Relaxed crystal structures

Nb6Co7 (R-3m), relaxed in r2SCAN+rVV10:
{"group": "R-3m", "cell": {"a": 4.842, "c": 26.381}, "sites": [["Nb", "6c", 0, 0, 0.1684], ["Nb", "6c", 0, 0, 0.3478], ["Nb", "6c", 0, 0, 0.451], ["Co", "3a", 0, 0, 0], ["Co", "18h", 0.1681, 0.8319, 0.925]]}

MnGa (P4/mmm), relaxed in r2SCAN+rVV10:
{"group": "P4/mmm", "cell": {"a": 2.768, "c": 3.635}, "sites": [["Mn", "1a", 0, 0, 0], ["Ga", "1d", 0.5, 0.5, 0.5]]}

MnGa (P4/mmm), relaxed in vdW-DF-cx:
{"group": "P4/mmm", "cell": {"a": 2.68, "c": 3.598}, "sites": [["Mn", "1a", 0, 0, 0], ["Ga", "1d", 0.5, 0.5, 0.5]]}

Fe3Co7 (C2/m), relaxed in r2SCAN+rVV10:
{"group": "C2/m", "cell": {"a": 11.933, "b": 3.974, "c": 4.874, "beta": 105.82}, "sites": [["Fe", "2a", 0, 0, 0], ["Fe", "4i", 0.2011, 0, 0.7982], ["Co", "2c", 0, 0, 0.5], ["Co", "4i", 0.2001, 0, 0.2989], ["Co", "4i", 0.3999, 0, 0.0991], ["Co", "4i", 0.4014, 0, 0.5978]]}

Fe2Zn (P-3m1), relaxed in r2SCAN+rVV10:
{"group": "P-3m1", "cell": {"a": 4.08, "c": 2.48}, "sites": [["Fe", "2d", "1/3", "2/3", 0.3603], ["Zn", "1a", 0, 0, 0]]}

Fe2Zn (I4/mmm), relaxed in r2SCAN+rVV10:
{"group": "I4/mmm", "cell": {"a": 2.969, "c": 8.306}, "sites": [["Zn", "2a", 0, 0, 0], ["Fe", "4e", 0, 0, 0.3238]]}

Y2In (P63/mmc), relaxed in r2SCAN+rVV10:
{"group": "P6_3/mmc", "cell": {"a": 5.378, "c": 6.72}, "sites": [["Y", "2a", 0, 0, 0], ["Y", "2c", "1/3", "2/3", 0.25], ["In", "2d", "1/3", "2/3", 0.75]]}

Fe3Co7 (P4/mmm), relaxed in r2SCAN+rVV10:
{"group": "P4/mmm", "cell": {"a": 2.814, "c": 14.031}, "sites": [["Fe", "1a", 0, 0, 0], ["Fe", "2g", 0, 0, 0.2026], ["Co", "2g", 0, 0, 0.4028], ["Co", "2h", 0.5, 0.5, 0.1006], ["Co", "2h", 0.5, 0.5, 0.3016], ["Co", "1d", 0.5, 0.5, 0.5]]}
